Relaxed structures from a DFT study of the midpoint of the slip by 1/6[11-2] on (111) in a random fcc Cu0.917Au0.083 alloy

They can include metastable forms and reference structures, such as a clean host or a free molecule. Learned potentials proposed many of the starting structures, and made any amorphous part.

The alloy (Au6Cu66), relaxed in r2SCAN with the slip held at 50% of its length:
72
Lattice="7.7109 -4.4519 0 0 8.9037 0 0.6426 0.371 12.6423" pbc="T T T"
Cu 1.267 0.747 1.017
Cu 2.581 2.977 1.041
Au 1.28 5.228 1.041
Cu 5.153 -1.518 1.1
Cu 7.676 -1.532 1.062
Cu 2.617 -1.417 1.058
Cu 3.889 0.734 1.056
Cu 6.384 0.706 1.122
Cu 5.138 2.984 1.109
Cu 7.708 3.045 1.099
Cu 3.915 5.203 1.059
Cu 6.426 5.184 1.065
Cu 3.914 3.754 3.119
Cu 7.645 -2.987 3.163
Cu 3.898 -0.775 3.163
Cu 6.415 -0.758 3.168
Au 2.562 1.486 3.173
Cu 5.196 1.486 3.17
Cu 7.681 1.498 3.211
Cu 1.197 3.71 3.167
Cu 6.424 3.711 3.173
Cu 5.151 5.936 3.173
Cu 2.608 6.006 3.16
Cu 1.247 8.124 3.154
Cu 2.508 -0.085 5.245
Cu 5.167 -0.02 5.212
Cu 3.935 2.237 5.248
Cu 6.423 -2.224 5.263
Cu 7.65 -0.009 5.265
Cu 1.215 2.185 5.322
Cu 6.43 2.229 5.266
Cu 7.688 4.444 5.253
Au 2.573 4.451 5.26
Cu 5.201 4.472 5.256
Cu 1.233 6.698 5.26
Cu 3.894 6.716 5.277
Au 3.799 0.696 7.317
Cu 6.464 0.725 7.329
Cu 5.156 3.025 7.33
Cu 7.695 2.967 7.33
Cu 6.419 5.217 7.337
Cu 5.168 -1.528 7.378
Cu 7.693 -1.484 7.371
Cu 1.19 0.725 7.366
Cu 2.531 2.974 7.423
Cu 1.256 5.18 7.375
Cu 3.889 5.205 7.406
Cu 2.516 7.336 7.359
Cu 7.802 1.472 9.37
Cu 1.291 3.695 9.449
Cu 6.456 3.809 9.371
Cu 2.574 5.91 9.437
Cu 1.27 8.163 9.421
Cu 7.697 -2.948 9.45
Cu 3.802 -0.827 9.512
Cu 6.463 -0.778 9.486
Cu 2.48 1.474 9.506
Cu 3.845 3.745 9.465
Cu 5.141 5.947 9.468
Au 5.17 1.494 9.555
Cu 0.633 4.753 11.548
Cu 2.033 7.122 11.533
Cu 4.529 -1.864 11.633
Cu 7.075 -1.888 11.626
Cu 0.706 0.434 11.581
Cu 3.249 0.404 11.623
Cu 1.928 2.622 11.616
Au 7.099 2.603 11.592
Cu 3.24 4.839 11.562
Cu 5.777 4.861 11.602
Cu 5.786 0.267 11.721
Cu 4.436 2.648 11.708

The alloy (Au6Cu66), relaxed in r2SCAN with the slip held at 50% of its length:
72
Lattice="7.7109 -4.4519 0 0 8.9038 0 -0.6426 0.371 12.6545" pbc="T T T"
Cu 6.982 -1.052 1.134
Cu 2.028 3.383 1.136
Cu 0.647 5.593 1.131
Cu 4.486 -1.11 1.2
Cu 3.303 1.103 1.215
Cu 5.782 1.121 1.229
Cu 4.533 3.33 1.19
Cu 3.229 5.561 1.172
Cu 5.725 5.586 1.184
Cu 1.981 7.75 1.184
Au 0.688 1.185 1.316
Cu 7.06 3.289 1.262
Cu 5.766 4.07 3.245
Cu 6.95 -2.57 3.315
Cu 3.226 -0.367 3.298
Cu 5.709 -0.347 3.306
Cu 4.512 1.865 3.305
Cu 7.048 1.883 3.311
Au 0.638 4.072 3.268
Cu 3.272 4.077 3.268
Cu 1.974 6.323 3.271
Cu 4.474 6.317 3.276
Cu 0.707 8.452 3.32
Cu 2.017 1.834 3.395
Cu 3.22 -1.82 5.348
Cu 4.474 4.812 5.321
Cu 5.739 -1.791 5.398
Cu 1.989 0.365 5.422
Cu 4.484 0.395 5.406
Cu 7.032 0.382 5.437
Cu 5.762 2.543 5.38
Cu 3.215 2.595 5.404
Cu 1.935 4.804 5.386
Au 7.08 4.808 5.396
Cu 0.687 6.979 5.394
Cu 0.659 2.618 5.463
Cu 4.477 3.252 7.412
Cu 5.817 -3.242 7.486
Cu 1.92 -1.077 7.489
Cu 7.061 -1.084 7.501
Cu 4.511 -1.041 7.5
Cu 0.668 1.123 7.547
Cu 3.2 1.105 7.512
Cu 5.771 1.109 7.508
Cu 1.897 3.285 7.519
Cu 7.112 3.254 7.476
Cu 0.601 5.539 7.5
Au 3.221 5.559 7.5
Au 5.711 4.04 9.505
Cu 4.486 -2.524 9.642
Cu 7.081 -2.517 9.56
Cu 0.704 -0.395 9.552
Cu 3.211 -0.376 9.601
Cu 5.776 -0.355 9.598
Cu 1.919 1.832 9.612
Cu 4.447 1.777 9.613
Cu 7.082 1.802 9.6
Cu 3.118 4.027 9.644
Cu 0.629 4.088 9.583
Cu 1.906 6.316 9.627
Cu 0.677 2.662 11.642
Cu 3.205 -1.841 11.708
Cu 5.739 -1.806 11.678
Cu 2.012 0.364 11.697
Cu 4.51 0.364 11.724
Cu 7.07 0.366 11.669
Cu 5.758 2.524 11.742
Cu 3.204 2.595 11.714
Cu 1.909 4.841 11.674
Cu 4.402 4.847 11.719
Au 7.083 4.812 11.691
Cu 0.685 7.004 11.675

The alloy (Au6Cu66), relaxed in r2SCAN with the slip held at 50% of its length:
72
Lattice="7.7109 -4.4519 0 0 8.9038 0 0 -0.742 12.6518" pbc="T T T"
Cu 7.655 -1.427 1.04
Cu 2.656 3.051 1.038
Cu 2.61 -1.543 1.114
Cu 5.126 -1.463 1.112
Cu 6.426 0.738 1.132
Cu 3.941 0.763 1.144
Cu 5.161 2.986 1.096
Cu 1.293 5.188 1.13
Cu 3.863 5.217 1.129
Cu 6.359 -3.667 1.175
Au 1.357 0.762 1.234
Cu 7.706 2.874 1.157
Cu 3.905 2.943 3.244
Cu 6.393 2.946 3.228
Cu 1.333 7.404 3.239
Cu 7.613 -3.718 3.328
Cu 3.874 -1.489 3.277
Cu 6.368 -1.474 3.261
Cu 5.16 0.727 3.294
Cu 7.695 0.809 3.274
Au 1.284 2.983 3.251
Cu 2.607 5.245 3.274
Cu 5.114 5.19 3.289
Cu 2.658 0.687 3.407
Cu 5.111 3.695 5.312
Cu 3.865 5.972 5.347
Cu 6.388 -2.901 5.384
Cu 2.629 -0.759 5.409
Cu 5.13 -0.724 5.382
Cu 7.675 -0.722 5.41
Cu 6.401 1.429 5.364
Cu 1.301 1.509 5.448
Cu 3.857 1.481 5.392
Cu 2.58 3.699 5.374
Cu 1.327 5.876 5.372
Au 0.012 8.135 5.387
Cu 5.119 2.139 7.399
Cu 5.155 -2.153 7.484
Cu 7.707 -2.194 7.484
Cu 1.31 0.009 7.533
Cu 3.842 -0.011 7.488
Cu 6.415 -0.006 7.484
Cu 2.54 2.174 7.504
Cu 1.245 4.428 7.483
Au 3.864 4.448 7.497
Cu 6.46 4.552 7.468
Cu 0.042 6.59 7.466
Cu 2.557 6.711 7.478
Cu 0.017 0.822 9.547
Au 6.352 2.933 9.489
Cu 1.341 7.394 9.549
Cu 3.852 -1.493 9.578
Cu 6.424 -1.47 9.579
Cu 2.562 0.719 9.593
Cu 5.092 0.661 9.576
Cu 3.758 2.918 9.635
Cu 1.272 2.976 9.574
Cu 0.013 5.14 9.583
Cu 2.541 5.203 9.625
Cu 5.135 5.268 9.634
Cu 1.323 1.558 11.638
Cu 6.392 -2.91 11.673
Cu 2.653 -0.759 11.663
Cu 5.147 -0.755 11.679
Cu 6.397 1.403 11.698
Cu 3.867 1.465 11.672
Cu 0.002 3.72 11.665
Cu 2.556 3.736 11.674
Cu 5.054 3.725 11.712
Au 7.704 3.717 11.687
Cu 1.305 5.889 11.686
Cu 3.852 5.941 11.682

The alloy (Au6Cu66), relaxed in r2SCAN with the slip held at 50% of its length:
72
Lattice="7.7109 -4.4519 0 0 8.9038 0 0.6426 0.371 12.6421" pbc="T T T"
Cu 5.124 -1.475 1.102
Cu 7.654 -1.438 1.071
Cu 6.435 0.735 1.114
Cu 3.955 0.752 1.124
Cu 7.704 2.897 1.142
Cu 2.662 3.036 1.083
Cu 5.167 2.967 1.103
Cu 1.288 5.208 1.078
Cu 3.85 5.21 1.095
Cu 6.342 5.213 1.134
Cu 2.606 7.381 1.095
Au 1.366 0.8 1.224
Cu 7.551 -2.952 3.196
Cu 3.841 -0.724 3.198
Cu 6.331 -0.734 3.205
Cu 5.186 1.497 3.212
Cu 7.69 1.485 3.218
Cu 3.957 3.734 3.189
Cu 6.446 3.691 3.179
Cu 2.613 5.962 3.18
Cu 5.092 5.955 3.174
Cu 1.309 8.056 3.195
Cu 2.699 1.495 3.331
Au 1.29 3.693 3.252
Cu 4.519 -1.824 5.303
Au 0.661 0.369 5.334
Cu 4.466 2.574 5.341
Cu 7.029 2.551 5.34
Cu 3.182 4.795 5.311
Cu 5.736 4.799 5.262
Cu 7.051 -1.781 5.369
Cu 3.29 0.351 5.413
Cu 5.787 0.391 5.376
Cu 1.977 6.991 5.36
Cu 1.963 2.616 5.495
Cu 0.616 4.861 5.455
Cu 7.104 -3.245 7.437
Cu 5.75 3.251 7.364
Cu 0.685 7.711 7.429
Cu 3.206 -1.085 7.463
Cu 5.798 -1.042 7.464
Cu 1.951 1.111 7.527
Cu 4.485 1.104 7.48
Cu 7.053 1.118 7.486
Cu 3.188 3.29 7.505
Cu 0.636 3.37 7.491
Cu 1.895 5.545 7.481
Au 4.506 5.557 7.451
Cu 1.985 -0.404 9.529
Cu 0.656 1.934 9.534
Au 6.998 4.043 9.458
Cu 5.777 -2.526 9.606
Cu 4.495 -0.38 9.56
Cu 7.062 -0.355 9.568
Cu 3.201 1.835 9.584
Cu 5.729 1.78 9.568
Cu 4.404 4.036 9.614
Cu 1.913 4.091 9.569
Cu 0.657 6.255 9.568
Cu 3.193 6.311 9.602
Cu 3.296 0.357 11.641
Cu 1.963 2.68 11.636
Cu 4.495 -1.851 11.659
Cu 7.036 -1.798 11.659
Au 0.643 0.379 11.663
Cu 5.79 0.358 11.661
Cu 7.039 2.52 11.68
Cu 4.504 2.585 11.667
Cu 0.639 4.829 11.651
Cu 3.201 4.839 11.661
Cu 5.698 4.83 11.683
Cu 1.951 7.003 11.658

The alloy (Au6Cu66), relaxed in r2SCAN with the slip held at 50% of its length:
72
Lattice="7.7109 -4.4519 0 0 8.9038 0 -0.6426 0.371 12.6532" pbc="T T T"
Cu 7.648 -1.45 1.03
Cu 2.664 3.026 1.037
Cu 1.286 5.218 1.05
Cu 5.128 -1.476 1.08
Cu 3.956 0.75 1.089
Cu 6.439 0.739 1.095
Cu 5.167 2.972 1.086
Cu 3.848 5.212 1.092
Cu 6.347 5.219 1.133
Cu -0.005 7.358 1.147
Cu 2.606 7.383 1.09
Au 1.359 0.786 1.193
Cu 5.116 -2.954 3.172
Cu 3.868 -0.733 3.167
Cu 6.358 -0.722 3.172
Cu -0.098 1.492 3.214
Cu 5.166 1.496 3.182
Au 1.278 3.692 3.172
Cu 3.919 3.713 3.166
Cu 6.409 3.698 3.166
Cu -0.026 5.965 3.218
Cu 2.6 5.96 3.179
Cu 1.329 8.092 3.234
Cu 2.662 1.458 3.277
Cu 3.874 -2.194 5.212
Cu 6.378 -2.148 5.266
Au 0.001 0.001 5.341
Cu 2.646 -0.029 5.304
Cu 5.137 0.024 5.267
Cu 3.868 2.208 5.272
Cu 6.389 2.191 5.305
Cu 2.588 4.409 5.269
Cu -0.037 4.469 5.333
Cu 5.086 4.468 5.251
Cu 1.322 6.61 5.311
Cu 1.315 2.233 5.373
Cu 5.856 -3.304 7.371
Cu 4.517 -1.053 7.419
Cu 7.063 -1.104 7.446
Cu 3.193 1.118 7.44
Cu 4.493 3.258 7.357
Au 3.221 5.576 7.44
Cu 1.9 -1.063 7.457
Cu 0.665 1.144 7.55
Cu 5.772 1.093 7.45
Cu 1.892 3.314 7.484
Cu 7.096 3.25 7.486
Cu 0.589 5.551 7.475
Cu 7.074 -2.52 9.519
Cu 0.703 -0.4 9.537
Cu 3.218 -0.38 9.533
Cu 5.781 -0.364 9.538
Cu 4.453 1.775 9.539
Cu 0.625 4.084 9.548
Au 5.699 4.055 9.474
Cu 4.492 -2.523 9.588
Cu 1.93 1.839 9.571
Cu 7.075 1.798 9.571
Cu 3.116 4.039 9.598
Cu 1.903 6.312 9.591
Cu 5.746 -1.801 11.639
Cu 2.016 0.357 11.625
Cu 4.511 0.357 11.639
Cu 7.064 0.371 11.637
Cu 3.228 2.585 11.646
Cu 0.681 2.674 11.614
Cu 1.914 4.841 11.646
Au 7.063 -4.072 11.661
Cu 3.206 -1.849 11.651
Cu 5.755 2.519 11.679
Cu 4.406 4.838 11.686
Cu 0.665 7.007 11.654

The alloy (Au6Cu66), relaxed in r2SCAN with the slip held at 50% of its length:
72
Lattice="7.7109 -4.4519 0 0 8.9038 0 0 -0.742 12.654" pbc="T T T"
Cu 7.655 -1.438 1.031
Cu 2.665 3.024 1.019
Cu 1.296 5.22 1.03
Cu 6.346 -3.685 1.113
Cu 2.608 -1.517 1.079
Cu 5.132 -1.472 1.09
Cu 3.946 0.747 1.068
Cu 6.438 0.738 1.08
Cu 7.704 2.905 1.116
Cu 5.163 2.964 1.059
Cu 3.856 5.21 1.083
Au 1.347 0.784 1.164
Cu 3.918 3.71 3.148
Cu 6.405 3.691 3.125
Cu 5.119 -2.949 3.177
Cu 7.605 -2.946 3.189
Cu 1.331 -0.817 3.201
Cu 3.864 -0.733 3.173
Cu 6.359 -0.721 3.188
Cu 2.653 1.459 3.248
Cu 5.156 1.486 3.16
Cu 7.69 1.506 3.18
Au 1.288 3.704 3.165
Cu 2.614 5.961 3.169
Cu 3.865 -2.188 5.237
Cu 3.855 2.219 5.245
Cu 6.409 2.164 5.237
Cu 5.108 4.453 5.21
Au 7.705 -4.455 5.282
Cu 6.385 -2.169 5.304
Cu 2.627 0.001 5.289
Cu 5.13 0.021 5.278
Cu 7.683 0.003 5.335
Cu 1.302 2.241 5.339
Cu 2.587 4.44 5.283
Cu 1.332 6.607 5.272
Cu 5.106 2.908 7.224
Cu 0.059 7.334 7.313
Cu 7.698 -1.487 7.404
Cu 2.572 -1.418 7.352
Cu 5.156 -1.396 7.384
Cu 1.304 0.745 7.434
Cu 6.417 0.741 7.384
Cu 3.847 0.757 7.376
Cu 2.539 2.913 7.367
Cu 1.249 5.158 7.408
Au 3.861 5.209 7.421
Cu 6.449 -3.684 7.455
Au 6.352 2.934 9.409
Cu 3.844 -1.505 9.531
Cu 6.417 -1.485 9.54
Cu 5.093 0.641 9.533
Cu 2.571 0.732 9.537
Cu 0.021 0.843 9.533
Cu 1.283 2.984 9.524
Cu 3.774 2.951 9.514
Cu 0 5.13 9.546
Cu 1.335 7.4 9.472
Cu 2.533 5.192 9.622
Cu 5.137 5.254 9.654
Cu 2.647 -0.751 11.597
Cu 5.149 -0.759 11.635
Cu 3.867 1.477 11.611
Cu 1.326 1.565 11.601
Cu 0.002 3.714 11.623
Cu 2.57 3.721 11.629
Au 7.698 3.711 11.624
Cu 1.302 5.899 11.64
Cu 6.398 -2.907 11.66
Cu 6.395 1.406 11.653
Cu 5.051 3.71 11.665
Cu 3.848 5.947 11.669

The alloy (Au6Cu66), relaxed in r2SCAN with the slip held at 50% of its length:
72
Lattice="7.7109 -4.4519 0 0 8.9038 0 0.6426 0.371 12.6433" pbc="T T T"
Cu 7.651 -1.448 0.988
Cu 2.659 3.027 1.013
Cu 1.287 5.234 1.018
Cu 5.139 -1.484 1.065
Cu 3.951 0.739 1.075
Cu 6.442 0.731 1.093
Au 1.341 0.783 1.119
Cu 7.707 2.923 1.096
Cu 5.159 2.959 1.088
Cu 3.849 5.216 1.097
Cu 6.359 5.215 1.087
Cu 2.61 7.391 1.064
Au 1.279 3.708 3.138
Cu 6.406 3.693 3.118
Cu 7.616 -2.951 3.16
Cu 3.871 -0.741 3.157
Cu 6.357 -0.727 3.164
Cu 2.655 1.46 3.234
Cu 5.155 1.485 3.176
Cu 7.684 1.521 3.174
Cu 3.911 3.706 3.158
Cu 5.123 5.945 3.162
Cu 2.608 5.964 3.163
Cu 1.339 8.095 3.172
Cu 5.115 4.438 5.209
Cu 3.865 6.709 5.221
Cu 6.389 -2.169 5.26
Cu 2.635 -0.005 5.269
Cu 5.13 0.015 5.265
Cu 7.672 0.018 5.294
Cu 1.311 2.247 5.314
Cu 3.862 2.223 5.279
Cu 6.396 2.176 5.258
Cu 2.575 4.44 5.267
Au 7.72 4.438 5.257
Cu 1.318 6.615 5.261
Cu 7.703 -1.451 7.335
Cu 5.136 2.894 7.329
Cu 2.564 7.449 7.328
Cu 5.159 -1.423 7.359
Cu 3.85 0.731 7.367
Cu 6.408 0.74 7.366
Cu 1.322 0.752 7.38
Cu 2.542 2.918 7.382
Cu 7.728 2.897 7.356
Cu 1.235 5.182 7.364
Au 3.864 5.187 7.391
Cu 6.456 5.261 7.363
Cu 7.727 -2.863 9.356
Cu 3.85 -0.767 9.449
Cu 6.416 -0.717 9.44
Cu 1.259 3.723 9.437
Cu 1.355 8.112 9.358
Cu 5.078 1.412 9.474
Cu 7.708 1.437 9.469
Cu 2.552 1.452 9.453
Cu 3.755 3.647 9.534
Au 6.394 3.699 9.488
Cu 2.535 5.927 9.502
Cu 5.152 6.009 9.54
Au 0.608 0.364 11.518
Cu 4.482 -1.838 11.641
Cu 7.018 -1.82 11.574
Cu 3.305 0.376 11.576
Cu 5.805 0.352 11.62
Cu 4.521 2.582 11.632
Cu 1.98 2.677 11.551
Cu 0.65 4.822 11.596
Cu 3.208 4.856 11.625
Cu 1.949 7.027 11.605
Cu 7.049 2.501 11.701
Cu 5.677 4.833 11.714
